Relaxed structures: I4/mcm Hf2Ge(101) on Fm-3m ThP(100)

5 cells of Hf2Ge(101) on 8 of ThP(100), with [10-1] along [011]; the film is strained by +0.7% and −1.7% in the plane and +0.3% along its normal. The learned potential PET-MAD placed the film on the substrate, for up to three pairs of terminations. DFT then relaxed up to 6 Å on each side of the interface, with the rest of the substrate held and the rest of the film rigid, and the same atoms of each slab alone.

The interface (30 Ge, 60 Hf, 32 P and 32 Th atoms), relaxed in r2SCAN+rVV10:
154
Lattice="-8.2794 0 0 -4.1397 -16.5589 0 0 0 35.84" pbc="T T F"
P -8.27 -12.423 6.928
P -4.13 -12.423 6.928
P -8.27 -8.283 6.928
P -4.13 -8.283 6.928
P -8.27 -4.144 6.928
P -4.13 -4.144 6.928
P -8.27 -0.004 6.928
P -4.13 -0.004 6.928
Th -10.341 -14.493 7.134
Th -6.202 -14.493 7.134
Th -10.341 -10.353 7.134
Th -6.202 -10.353 7.134
Th -6.202 -6.213 7.134
Th -2.062 -6.213 7.134
Th -6.202 -2.073 7.134
Th -2.062 -2.073 7.134
P -10.347 -14.489 9.911
P -6.207 -14.489 9.911
Th -8.277 -12.418 9.921
Th -4.137 -12.418 9.921
P -10.347 -10.35 9.911
P -6.207 -10.35 9.911
Th -8.277 -8.278 9.921
Th -4.137 -8.278 9.921
P -6.207 -6.21 9.911
P -2.067 -6.21 9.911
Th -8.277 -4.139 9.921
Th -4.137 -4.139 9.921
P -6.207 -2.07 9.911
P -2.067 -2.07 9.911
Th -8.277 0.001 9.921
Th -4.137 0.001 9.921
Th -6.208 -14.475 12.824
P -8.28 -12.431 12.787
Th -10.35 -10.354 12.773
P -4.131 -8.275 12.771
Th -6.211 -6.213 12.77
Th -2.046 -6.216 12.841
P -8.266 -4.123 12.797
Th -2.074 -2.076 12.801
P -8.264 0 12.842
P -8.286 -16.549 12.876
Th -10.355 -14.489 12.872
P -4.134 -12.425 12.922
Th -6.2 -10.363 12.853
P -8.271 -8.296 12.885
P -4.139 -4.141 12.851
Th -6.189 -2.052 12.874
Th -8.387 -12.316 15.641
P -10.393 -10.25 15.583
Th -4.149 -8.25 15.621
P -6.226 -6.253 15.591
Th -4.336 -16.494 15.696
P -6.284 -14.307 15.69
Th -8.212 -4.161 15.66
P -2.078 -2.187 15.653
Th -8.182 -16.509 15.806
P -6.144 -10.324 15.789
P -1.972 -6.238 15.765
Th -4.118 -4.268 15.77
Th -8.235 -8.35 15.924
Th -4.083 -12.331 15.976
P -6.205 -1.979 16.029
P -10.336 -14.537 16.079
Hf -10.664 -9.973 18.11
Hf -6.424 -6.413 18.125
Hf -6.571 -13.451 18.157
Hf -2.193 -2.927 18.153
Hf -6.483 -0.031 18.162
Ge -8.053 -10.961 18.347
Ge -3.932 -14.333 18.368
Ge -3.887 -7.617 18.461
Hf -9.718 -6.427 18.506
Ge -8.01 -4.24 18.533
Hf -5.549 -9.868 18.565
Hf -5.552 -3.09 18.639
Ge -3.853 -0.862 18.569
Hf -9.699 -13.241 18.732
Hf -5.532 -16.486 19.024
Hf -3.982 -11.962 20.003
Hf -8.142 -8.596 19.965
Hf -3.999 -5.268 20.041
Hf -8.123 -15.225 20.187
Hf -8.107 -2.008 20.185
Ge -9.657 -10.957 20.441
Ge -5.538 -7.642 20.439
Ge -5.514 -14.22 20.541
Ge -1.417 -4.325 20.468
Ge -5.53 -1.007 20.531
Hf -7.112 -11.95 20.844
Hf -11.257 -15.265 20.879
Hf -2.982 -8.655 20.873
Hf -7.125 -5.329 20.917
Hf -2.973 -2.001 20.95
Hf -5.593 -9.886 22.147
Hf -9.734 -6.577 22.147
Hf -5.577 -16.48 22.214
Hf -9.727 -13.184 22.166
Hf -5.594 -3.262 22.184
Ge -3.036 -10.919 22.516
Ge -7.183 -7.619 22.513
Ge -3.042 -4.307 22.535
Ge -7.165 -14.199 22.572
Ge -7.17 -0.975 22.574
Hf -4.616 -13.168 22.948
Hf -8.766 -9.871 22.891
Hf -4.631 -6.566 22.897
Hf -8.769 -3.261 22.936
Hf -8.767 -16.49 22.963
Hf -11.358 -15.258 24.222
Hf -7.219 -11.946 24.222
Hf -3.079 -8.634 24.222
Hf -7.219 -5.322 24.222
Hf -3.079 -2.011 24.222
Ge -8.801 -14.228 24.621
Ge -4.662 -10.917 24.621
Ge -8.801 -7.605 24.621
Ge -4.662 -4.293 24.621
Ge -0.522 -0.981 24.621
Hf -6.244 -15.26 24.996
Hf -10.383 -11.948 24.996
Hf -6.243 -8.636 24.996
Hf -2.104 -5.325 24.996
Hf -6.243 -2.013 24.996
Hf -8.857 -16.492 26.301
Hf -4.717 -13.18 26.301
Hf -8.857 -9.868 26.301
Hf -4.717 -6.557 26.301
Hf -8.856 -3.245 26.301
Ge -10.451 -14.208 26.652
Ge -6.312 -10.896 26.652
Ge -2.172 -7.585 26.652
Ge -6.312 -4.273 26.652
Ge -2.172 -0.961 26.652
Hf -11.999 -16.507 27.102
Hf -7.859 -13.195 27.102
Hf -3.72 -9.884 27.102
Hf -7.859 -6.572 27.102
Hf -3.72 -3.26 27.102
Hf -6.211 -15.248 28.247
Hf -10.351 -11.936 28.247
Hf -6.211 -8.624 28.247
Hf -2.071 -5.313 28.247
Hf -6.211 -2.001 28.247
Ge -3.752 -14.148 28.907
Ge -7.891 -10.837 28.907
Ge -3.752 -7.525 28.907
Ge -7.891 -4.213 28.907
Ge -3.752 -0.901 28.907
Hf -9.544 -15.332 28.97
Hf -5.404 -12.02 28.97
Hf -9.544 -8.709 28.97
Hf -5.404 -5.397 28.97
Hf -1.264 -2.085 28.97

The strained slab of I4/mcm Hf2Ge(101) alone (30 Ge and 60 Hf atoms), relaxed in r2SCAN+rVV10:
90
Lattice="-8.2794 0 0 -4.1397 -16.5589 0 0 0 24" pbc="T T F"
Hf -10.648 -16.547 6.62
Ge -3.886 -14.264 6.626
Hf -6.508 -13.235 6.62
Ge -8.026 -10.952 6.626
Hf -10.647 -9.923 6.62
Ge -3.886 -7.64 6.626
Hf -6.508 -6.611 6.62
Ge -8.026 -4.328 6.626
Hf -2.368 -3.299 6.62
Ge -3.887 -1.016 6.626
Hf -5.556 -16.505 7.33
Hf -9.695 -13.194 7.33
Hf -5.556 -9.882 7.33
Hf -9.695 -6.57 7.33
Hf -5.556 -3.258 7.33
Hf -8.075 -15.281 8.467
Hf -3.935 -11.97 8.467
Hf -8.074 -8.658 8.467
Hf -3.935 -5.346 8.467
Hf -8.075 -2.034 8.467
Ge -5.49 -14.253 8.922
Ge -9.63 -10.941 8.922
Ge -5.49 -7.629 8.922
Ge -1.35 -4.317 8.921
Ge -5.49 -1.006 8.922
Hf -11.229 -15.28 9.261
Hf -7.089 -11.968 9.261
Hf -2.949 -8.656 9.261
Hf -7.089 -5.344 9.261
Hf -2.949 -2.032 9.261
Hf -5.574 -16.515 10.584
Hf -9.713 -13.204 10.584
Hf -5.574 -9.892 10.584
Hf -9.713 -6.58 10.584
Hf -5.574 -3.268 10.584
Ge -7.148 -14.236 10.939
Ge -3.008 -10.925 10.939
Ge -7.148 -7.613 10.939
Ge -3.008 -4.301 10.939
Ge -7.148 -0.989 10.939
Hf -8.755 -16.505 11.364
Hf -4.615 -13.193 11.364
Hf -8.755 -9.881 11.364
Hf -4.615 -6.569 11.364
Hf -8.755 -3.258 11.364
Hf -11.333 -15.262 12.631
Hf -7.193 -11.95 12.631
Hf -3.053 -8.638 12.631
Hf -7.193 -5.327 12.631
Hf -3.053 -2.015 12.631
Ge -8.776 -14.233 13.03
Ge -4.636 -10.921 13.03
Ge -8.776 -7.609 13.03
Ge -4.636 -4.297 13.03
Ge -0.496 -0.986 13.03
Hf -6.218 -15.264 13.405
Hf -10.358 -11.952 13.405
Hf -6.218 -8.641 13.405
Hf -2.078 -5.329 13.405
Hf -6.218 -2.017 13.405
Hf -8.831 -16.496 14.71
Hf -4.691 -13.184 14.71
Hf -8.831 -9.873 14.71
Hf -4.691 -6.561 14.71
Hf -8.831 -3.249 14.71
Ge -10.426 -14.212 15.061
Ge -6.286 -10.901 15.061
Ge -2.146 -7.589 15.061
Ge -6.286 -4.277 15.061
Ge -2.146 -0.965 15.061
Hf -11.973 -16.512 15.511
Hf -7.834 -13.2 15.511
Hf -3.694 -9.888 15.511
Hf -7.834 -6.576 15.511
Hf -3.694 -3.264 15.511
Hf -6.185 -15.252 16.656
Hf -10.325 -11.94 16.656
Hf -6.185 -8.629 16.656
Hf -2.046 -5.317 16.656
Hf -6.185 -2.005 16.656
Ge -3.726 -14.153 17.316
Ge -7.866 -10.841 17.316
Ge -3.726 -7.529 17.316
Ge -7.866 -4.218 17.316
Ge -3.726 -0.906 17.316
Hf -9.518 -15.336 17.379
Hf -5.378 -12.025 17.379
Hf -9.518 -8.713 17.379
Hf -5.378 -5.401 17.379
Hf -1.239 -2.089 17.379
